Relaxed crystal structures

Cu3VTe3Se (R3m), relaxed in r2SCAN+rVV10:
{"group": "R3m", "cell": {"a": 8.106, "c": 10.138}, "sites": [["V", "3a", 0, 0, 0], ["Se", "3a", 0, 0, 0.2317], ["Te", "9b", -0.172, 0.172, -0.0845], ["Cu", "9b", -0.1636, 0.1636, 0.1667]]}

K10Cu9Hf10Se30 (Amm2), no spin, relaxed in r2SCAN+rVV10:
{"group": "Amm2", "cell": {"a": 10.113, "b": 19.162, "c": 14.439}, "sites": [["K", "2a", 0, 0, 0.75], ["K", "4d", 0, 0.1985, 0.7506], ["K", "4d", 0, 0.401, 0.758], ["K", "2b", 0.5, 0, 0.2617], ["K", "4e", 0.5, 0.2, 0.2571], ["K", "4e", 0.5, 0.4, 0.2552], ["Cu", "4d", 0, 0.2001, 0.4706], ["Cu", "4d", 0, 0.4006, 0.47], ["Cu", "2b", 0.5, 0, 0.54], ["Cu", "4e", 0.5, 0.2017, 0.5414], ["Cu", "4e", 0.5, 0.4007, 0.5412], ["Hf", "4c", 0.2499, 0, 0.0057], ["Hf", "8f", 0.2499, 0.2006, 0.006], ["Hf", "8f", 0.2463, 0.4016, 0.0031], ["Se", "4c", 0.1972, 0, 0.3817], ["Se", "8f", 0.199, 0.2013, 0.3794], ["Se", "8f", 0.1991, 0.4003, 0.3801], ["Se", "4c", 0.3009, 0, 0.6305], ["Se", "8f", 0.3, 0.1999, 0.6307], ["Se", "8f", 0.301, 0.4002, 0.6312], ["Se", "2a", 0, 0, 0.0732], ["Se", "4d", 0, 0.1991, 0.0727], ["Se", "4d", 0, 0.402, 0.0673], ["Se", "2b", 0.5, 0, 0.9382], ["Se", "4e", 0.5, 0.1993, 0.9385], ["Se", "4e", 0.5, 0.3989, 0.9397]]}

Ag2CuNbTe4 (P-42m), relaxed in r2SCAN+rVV10:
{"group": "P-42m", "cell": {"a": 6.294, "c": 5.974}, "sites": [["Nb", "1a", 0, 0, 0], ["Cu", "1c", 0, 0, 0.5], ["Ag", "2e", 0.5, 0, 0], ["Te", "4n", 0.2421, 0.2421, 0.2691]]}

Ag11Cu4Ta4SbTe20 (P-4), relaxed in r2SCAN+rVV10:
{"group": "P-4", "cell": {"a": 14.135, "c": 5.931}, "sites": [["Sb", "1a", 0, 0, 0], ["Ag", "1b", 0, 0, 0.5], ["Ta", "4h", 0.403, 0.7997, 0.0001], ["Cu", "4h", 0.4024, 0.8, 0.5], ["Ag", "4h", 0.1975, 0.9023, -0.0003], ["Ag", "2g", 0, 0.5, -0.0034], ["Ag", "4h", 0.6015, 0.6993, 0.0017], ["Te", "4h", 0.168, 0.0567, 0.2856], ["Te", "4h", 0.5478, 0.8484, 0.2699], ["Te", "4h", 0.2576, 0.7533, 0.2672], ["Te", "4h", 0.4502, 0.6548, 0.7308], ["Te", "4h", 0.3529, 0.9438, 0.7331]]}

Ag22Cu8TiTa8MoTe40 (P-4), relaxed in r2SCAN:
{"group": "P-4", "cell": {"a": 14.305, "c": 12.196}, "sites": [["Mo", "1a", 0, 0, 0], ["Ti", "1b", 0, 0, 0.5], ["Ag", "2e", 0, 0, 0.2513], ["Ta", "4h", 0.4012, 0.7999, -0.0002], ["Ta", "4h", 0.4016, 0.7995, 0.4999], ["Cu", "4h", 0.4023, 0.7997, 0.2501], ["Cu", "4h", 0.4022, 0.7992, 0.7494], ["Ag", "4h", 0.2027, 0.8992, -0.0002], ["Ag", "4h", 0.2034, 0.8984, 0.4999], ["Ag", "2g", 0, 0.5, 0.0001], ["Ag", "2g", 0, 0.5, 0.4993], ["Ag", "4h", 0.6009, 0.6997, 0.0001], ["Ag", "4h", 0.6004, 0.6991, 0.5004], ["Te", "4h", 0.1447, 0.0485, 0.1213], ["Te", "4h", 0.1494, 0.0498, 0.6228], ["Te", "4h", 0.5434, 0.8475, 0.131], ["Te", "4h", 0.5439, 0.8473, 0.6313], ["Te", "4h", 0.2596, 0.753, 0.133], ["Te", "4h", 0.2602, 0.7522, 0.6323], ["Te", "4h", 0.4484, 0.6573, 0.368], ["Te", "4h", 0.4483, 0.6577, 0.8687], ["Te", "4h", 0.3544, 0.9411, 0.3678], ["Te", "4h", 0.3539, 0.9415, 0.8666]]}

Ag2CuNbTe4 (P-42m), relaxed in r2SCAN:
{"group": "P-42m", "cell": {"a": 6.384, "c": 6.042}, "sites": [["Nb", "1a", 0, 0, 0], ["Cu", "1c", 0, 0, 0.5], ["Ag", "2e", 0.5, 0, 0], ["Te", "4n", 0.2381, 0.2381, 0.2655]]}

Ag22Cu8TiTa8MoTe36Se4 (P-4), relaxed in r2SCAN+rVV10:
{"group": "P-4", "cell": {"a": 14.043, "c": 12.014}, "sites": [["Mo", "1a", 0, 0, 0], ["Ti", "1b", 0, 0, 0.5], ["Ag", "2e", 0, 0, 0.2521], ["Ta", "4h", 0.3995, 0.8002, -0.0003], ["Ta", "4h", 0.3979, 0.8007, 0.4999], ["Cu", "4h", 0.3996, 0.8007, 0.2506], ["Cu", "4h", 0.399, 0.7993, 0.749], ["Ag", "4h", 0.2016, 0.8994, -0.0002], ["Ag", "4h", 0.1997, 0.8999, 0.5], ["Ag", "2g", 0, 0.5, 0.0012], ["Ag", "2g", 0, 0.5, 0.5027], ["Ag", "4h", 0.6, 0.7005, -0.0005], ["Ag", "4h", 0.5998, 0.701, 0.4986], ["Te", "4h", 0.1475, 0.0492, 0.1249], ["Se", "4h", 0.1379, 0.0458, 0.6147], ["Te", "4h", 0.5444, 0.8485, 0.1338], ["Te", "4h", 0.5437, 0.8488, 0.6331], ["Te", "4h", 0.2547, 0.7516, 0.1351], ["Te", "4h", 0.2531, 0.7521, 0.6342], ["Te", "4h", 0.447, 0.6553, 0.3664], ["Te", "4h", 0.4478, 0.6551, 0.8661], ["Te", "4h", 0.3499, 0.9457, 0.3655], ["Te", "4h", 0.3516, 0.9451, 0.8643]]}

Cs10AgCu4Nb4SbTe20 (C2), relaxed in r2SCAN:
{"group": "C2", "cell": {"a": 42.275, "b": 13.528, "c": 6.187, "beta": 111.51}, "sites": [["Sb", "2a", 0, 0.0138, 0], ["Ag", "2b", 0, 0.0183, 0.5], ["Cs", "2a", 0, 0.3762, 0], ["Cs", "2b", 0, 0.6449, 0.5], ["Te", "4c", 0.0417, 0.1394, 0.8745], ["Te", "4c", 0.0415, 0.8909, 0.3414], ["Nb", "4c", 0.2014, -0.0005, 0.0064], ["Cu", "4c", 0.2015, 0.0016, 0.5067], ["Cs", "4c", 0.2, 0.3599, -0.0018], ["Cs", "4c", 0.1999, 0.6392, 0.4968], ["Te", "4c", 0.2396, 0.111, 0.8537], ["Te", "4c", 0.1635, 0.1113, 0.1605], ["Te", "4c", 0.2395, 0.8898, 0.3545], ["Te", "4c", 0.1633, 0.89, 0.6576], ["Nb", "4c", 0.3993, -0.0006, -0.0018], ["Cu", "4c", 0.3995, 0.0005, 0.4981], ["Cs", "4c", 0.3987, 0.3655, 0.0017], ["Cs", "4c", 0.3977, 0.637, 0.4872], ["Te", "4c", 0.4372, 0.1119, 0.8438], ["Te", "4c", 0.3614, 0.111, 0.1532], ["Te", "4c", 0.4375, 0.8881, 0.345], ["Te", "4c", 0.361, 0.8906, 0.65]]}

Cs10AgBiCu4Nb4Te20 (C2), relaxed in r2SCAN:
{"group": "C2", "cell": {"a": 42.514, "b": 13.46, "c": 6.176, "beta": 111.32}, "sites": [["Bi", "2a", 0, 0.0262, 0], ["Ag", "2b", 0, 0.0317, 0.5], ["Cs", "2a", 0, 0.3835, 0], ["Cs", "2b", 0, 0.6566, 0.5], ["Te", "4c", 0.0433, 0.1591, 0.8619], ["Te", "4c", 0.0428, 0.8973, 0.362], ["Nb", "4c", 0.202, -0.0005, 0.0093], ["Cu", "4c", 0.2019, 0.0015, 0.5095], ["Cs", "4c", 0.2003, 0.36, -0.002], ["Cs", "4c", 0.2001, 0.64, 0.4961], ["Te", "4c", 0.24, 0.1114, 0.8557], ["Te", "4c", 0.1642, 0.1119, 0.1634], ["Te", "4c", 0.2399, 0.8896, 0.3574], ["Te", "4c", 0.164, 0.8894, 0.6619], ["Nb", "4c", 0.3992, -0.0012, -0.0044], ["Cu", "4c", 0.3991, -0.0011, 0.4962], ["Cs", "4c", 0.399, 0.3688, -0.0055], ["Cs", "4c", 0.3973, 0.6363, 0.4918], ["Te", "4c", 0.4366, 0.1117, 0.8382], ["Te", "4c", 0.3618, 0.1108, 0.1536], ["Te", "4c", 0.4373, 0.8859, 0.3418], ["Te", "4c", 0.3605, 0.8906, 0.6488]]}

Cs8Rb2AgCu4Nb4AsTe20 (C2), relaxed in r2SCAN+rVV10:
{"group": "C2", "cell": {"a": 8.192, "b": 65.744, "c": 6.166, "beta": 112.31}, "sites": [["As", "2a", 0, 0.0027, 0], ["Ag", "2b", 0, 0.0036, 0.5], ["Te", "4c", 0.2082, 0.0269, 0.8873], ["Te", "4c", 0.2061, 0.9789, 0.3262], ["Cs", "2a", 0, 0.074, 0], ["Cs", "2b", 0, 0.9302, 0.5], ["Nb", "2a", 0, 0.1992, 0], ["Cu", "2b", 0, 0.1996, 0.5], ["Te", "4c", 0.1964, 0.2222, 0.8492], ["Te", "4c", 0.1973, 0.1766, 0.3527], ["Cs", "2a", 0, 0.2726, 0], ["Cs", "2b", 0, 0.1264, 0.5], ["Nb", "2a", 0, 0.4016, 0], ["Cu", "2b", 0, 0.402, 0.5], ["Te", "4c", 0.1946, 0.4248, 0.8487], ["Te", "4c", 0.1979, 0.3791, 0.353], ["Rb", "2a", 0, 0.4758, 0], ["Cs", "2b", 0, 0.329, 0.5], ["Nb", "2a", 0, 0.5977, 0], ["Cu", "2b", 0, 0.5977, 0.5], ["Te", "4c", 0.1918, 0.6211, 0.8451], ["Te", "4c", 0.1951, 0.5746, 0.3496], ["Cs", "2a", 0, 0.6714, 0], ["Rb", "2b", 0, 0.5255, 0.5], ["Nb", "2a", 0, 0.8004, 0], ["Cu", "2b", 0, 0.8008, 0.5], ["Te", "4c", 0.1964, 0.8234, 0.8491], ["Te", "4c", 0.1975, 0.7779, 0.3527], ["Cs", "2a", 0, 0.8739, 0], ["Cs", "2b", 0, 0.7278, 0.5]]}
